Relaxed structures: I41/amd YSi2(001) on P21/c Pb2O3(10-1)

6 cells of YSi2(001) on 2 of Pb2O3(10-1), with [1-10] along [010]; the film is strained by +1.3% and +1.2% in the plane and −1.8% along its normal. The learned potential PET-MAD placed the film on the substrate, for up to three pairs of terminations. DFT then relaxed up to 6 Å on each side of the interface, with the rest of the substrate held and the rest of the film rigid, and the same atoms of each slab alone.

The interface (84 O, 56 Pb, 48 Si and 24 Y atoms), relaxed in r2SCAN+rVV10:
212
Lattice="5.6587 0 0 0 16.9805 0 0 0 50.4" pbc="T T F"
O 2.231 5.737 7.144
O 2.231 14.227 7.144
O 4.984 4.028 7.369
O 4.984 12.518 7.369
O 2.038 2.291 7.693
O 2.038 10.781 7.693
Pb 4.127 1.865 8.089
Pb 4.127 10.355 8.089
Pb 4.07 5.79 8.161
Pb 1.31 7.993 8.241
Pb 4.07 14.28 8.161
Pb 1.31 16.484 8.241
Pb 1.277 4.136 8.264
Pb 1.277 12.626 8.264
O 3.527 7.78 8.765
O 3.527 16.27 8.765
O 0.301 6.036 9.158
O 0.301 14.527 9.158
O 3.042 4.652 9.66
O 3.042 13.142 9.66
O 0.344 3.166 10.054
O 0.344 11.657 10.054
O 3.415 1.76 10.41
O 3.415 10.251 10.41
O 0.763 0.101 10.531
O 0.763 8.591 10.531
Pb 4.247 8.078 11.115
Pb 4.247 16.568 11.115
Pb 4.229 3.64 11.22
Pb 4.229 12.13 11.22
Pb 1.449 1.859 11.481
Pb 1.449 10.35 11.481
Pb 1.471 5.864 11.566
Pb 1.471 14.355 11.566
O 4.933 5.425 12.071
O 4.933 13.915 12.071
O 2.313 3.706 12.258
O 2.313 12.196 12.258
O 5.278 2.354 12.676
O 5.278 10.844 12.676
O 2.448 0.835 13.226
O 2.448 9.325 13.226
O 5.142 7.973 13.645
O 5.142 16.463 13.645
O 2.111 6.283 13.892
O 2.111 14.773 13.892
Pb 4.3 5.807 14.348
Pb 4.3 14.297 14.348
Pb 4.269 1.357 14.375
Pb 4.269 9.847 14.375
Pb 1.39 8.081 14.734
Pb 1.39 16.571 14.734
Pb 1.359 3.631 14.761
Pb 1.359 12.121 14.761
O 3.547 3.155 15.217
O 3.547 11.646 15.217
O 0.516 1.465 15.464
O 0.516 9.955 15.464
O 3.211 0.113 15.883
O 3.211 8.603 15.883
O 0.381 7.084 16.433
O 0.381 15.574 16.433
O 3.346 5.732 16.851
O 3.346 14.222 16.851
O 0.718 4.042 17.098
O 0.718 12.532 17.098
Pb 4.188 3.566 17.554
Pb 4.219 7.606 17.581
Pb 4.188 12.056 17.554
Pb 4.219 16.096 17.581
Pb 1.439 5.84 17.94
Pb 1.439 14.33 17.94
Pb 1.47 1.39 17.967
Pb 1.47 9.88 17.967
O 4.94 0.914 18.423
O 4.94 9.405 18.423
O 2.313 7.714 18.671
O 2.313 16.204 18.671
O 5.278 6.362 19.089
O 5.278 14.852 19.089
O 2.448 4.843 19.639
O 2.448 13.333 19.639
O 5.142 3.491 20.057
O 5.142 11.981 20.057
O 2.111 1.801 20.304
O 2.111 10.291 20.304
Pb 4.3 1.325 20.76
Pb 4.269 5.365 20.787
Pb 4.3 9.815 20.76
Pb 4.269 13.855 20.787
Pb 1.39 3.599 21.146
Pb 1.39 12.089 21.146
Pb 1.359 7.639 21.174
Pb 1.359 16.129 21.174
O 3.547 7.163 21.629
O 3.547 15.654 21.629
O 0.516 5.473 21.877
O 0.516 13.963 21.877
O 3.211 4.121 22.295
O 3.211 12.611 22.295
O 0.381 2.602 22.845
O 0.381 11.092 22.845
O 3.346 1.25 23.263
O 3.346 9.74 23.263
O 0.684 7.978 23.578
O 0.653 16.518 23.556
Pb 4.102 7.736 23.901
Pb 4.102 16.166 23.854
Pb 4.307 3.337 24.089
Pb 4.319 11.909 24.136
Pb 1.441 1.354 24.307
Pb 1.458 5.673 24.267
Pb 1.435 9.888 24.293
Pb 1.472 14.013 24.518
O 2.248 3.223 25.182
O 2.145 11.768 25.214
O 5.487 1.908 25.744
O 5.453 10.296 25.713
O 5.391 4.914 25.797
O 2.42 0.343 26.027
O 2.396 8.829 25.982
O 5.419 13.368 26.054
O 2.209 5.787 26.694
O 2.261 14.256 26.784
Pb 1.14 3.65 26.925
O 4.95 7.619 27.04
Pb 1.147 12.006 27.135
O 5.021 16.183 27.145
Pb 4.071 9.652 27.229
Pb 4.088 1.201 27.283
Pb 4.209 5.615 27.591
Pb 1.422 7.685 27.658
Pb 4.258 14.164 27.731
Pb 1.487 16.182 27.726
Si 0.508 2.884 29.577
O 1.353 1.521 29.731
O 0.529 9.929 29.819
O 2.885 8.68 30.485
O 2.934 11.209 30.461
Si 1.908 9.971 30.598
O 3.439 3.236 30.708
Si 2.233 4.42 30.658
O 3.566 16.628 30.665
Si 5.315 6.788 30.84
Si 2.289 15.492 30.799
Si 5.394 12.987 30.93
Y 4.68 9.874 31.324
Y 2.501 1.408 31.572
Y 4.978 4.187 32.043
Y 2.327 7.073 31.958
Y 2.501 12.844 31.959
Y 5.115 15.648 31.976
Si 5.27 1.411 33.06
Si 2.172 4.325 33.136
Si 5.04 7.135 33.068
Si 1.927 10.044 33.113
Si 5.215 12.642 33.156
Si 2.319 15.591 33.231
Si 3.682 11.245 34.238
Si 3.751 0.092 34.298
Si 0.918 2.805 34.335
Si 3.694 5.671 34.331
Si 0.808 8.465 34.328
Si 0.884 14.16 34.341
Y 0.891 0.04 35.545
Y 3.709 2.854 35.472
Y 0.864 5.671 35.518
Y 3.667 8.516 35.457
Y 3.735 14.165 35.545
Y 0.857 11.355 35.552
Si 3.698 0.037 36.619
Si 0.869 2.867 36.619
Si 3.698 5.697 36.619
Si 0.869 8.527 36.619
Si 3.698 11.357 36.619
Si 0.869 14.187 36.619
Si 2.285 1.452 37.83
Si 5.114 4.282 37.83
Si 2.285 7.112 37.83
Si 5.114 9.942 37.83
Si 2.285 12.772 37.83
Si 5.114 15.602 37.83
Y 5.114 1.455 38.946
Y 2.285 4.285 38.946
Y 5.114 7.115 38.946
Y 2.285 9.945 38.946
Y 5.114 12.775 38.946
Y 2.285 15.605 38.946
Si 2.286 1.457 40.127
Si 5.115 4.287 40.127
Si 2.286 7.117 40.127
Si 5.115 9.947 40.127
Si 2.286 12.777 40.127
Si 5.115 15.608 40.127
Si 0.878 0.035 41.346
Si 3.707 2.865 41.346
Si 0.878 5.695 41.346
Si 3.707 8.525 41.346
Si 0.878 11.355 41.346
Si 3.707 14.185 41.346
Y 3.701 0.034 42.547
Y 0.872 2.864 42.547
Y 3.701 5.694 42.547
Y 0.872 8.524 42.547
Y 3.701 11.354 42.547
Y 0.872 14.184 42.547
Si 0.867 0.033 43.626
Si 3.697 2.863 43.626
Si 0.867 5.693 43.626
Si 3.697 8.523 43.626
Si 0.867 11.353 43.626
Si 3.697 14.183 43.626

The strained slab of I41/amd YSi2(001) alone (48 Si and 24 Y atoms), relaxed in r2SCAN+rVV10:
72
Lattice="5.6587 0 0 0 16.9805 0 0 0 25.92" pbc="T T F"
Si 5.242 1.761 6.607
Si 2.413 4.591 6.607
Si 5.242 7.422 6.607
Si 2.413 10.252 6.607
Si 5.242 13.082 6.607
Si 2.413 15.912 6.607
Y 2.412 1.762 7.72
Y 5.242 4.592 7.72
Y 2.412 7.422 7.72
Y 5.242 10.252 7.72
Y 2.413 13.082 7.72
Y 5.242 15.912 7.72
Si 5.241 1.762 8.871
Si 2.412 4.593 8.871
Si 5.241 7.423 8.871
Si 2.412 10.253 8.871
Si 5.241 13.083 8.871
Si 2.412 15.913 8.871
Si 3.829 0.345 10.072
Si 0.999 3.175 10.072
Si 3.829 6.005 10.072
Si 0.999 8.835 10.072
Si 3.829 11.666 10.072
Si 0.999 14.496 10.072
Y 0.999 0.345 11.26
Y 3.828 3.175 11.26
Y 0.999 6.005 11.26
Y 3.828 8.835 11.26
Y 0.999 11.665 11.26
Y 3.828 14.496 11.26
Si 3.827 0.344 12.352
Si 0.998 3.175 12.352
Si 3.827 6.005 12.352
Si 0.998 8.835 12.352
Si 3.827 11.665 12.352
Si 0.998 14.495 12.352
Si 2.414 1.76 13.564
Si 5.244 4.59 13.564
Si 2.414 7.42 13.564
Si 5.244 10.25 13.564
Si 2.414 13.08 13.564
Si 5.244 15.91 13.564
Y 5.243 1.762 14.679
Y 2.414 4.593 14.679
Y 5.243 7.423 14.679
Y 2.414 10.253 14.679
Y 5.243 13.083 14.679
Y 2.414 15.913 14.679
Si 2.415 1.765 15.86
Si 5.244 4.595 15.86
Si 2.415 7.425 15.86
Si 5.244 10.255 15.86
Si 2.415 13.085 15.86
Si 5.244 15.915 15.86
Si 1.007 0.343 17.079
Si 3.837 3.173 17.079
Si 1.007 6.003 17.079
Si 3.837 8.833 17.079
Si 1.007 11.663 17.079
Si 3.837 14.493 17.079
Y 3.83 0.342 18.28
Y 1.001 3.172 18.28
Y 3.83 6.002 18.28
Y 1.001 8.832 18.28
Y 3.83 11.662 18.28
Y 1.001 14.492 18.28
Si 0.996 0.341 19.359
Si 3.826 3.171 19.359
Si 0.996 6.001 19.359
Si 3.826 8.831 19.359
Si 0.996 11.661 19.359
Si 3.826 14.491 19.359
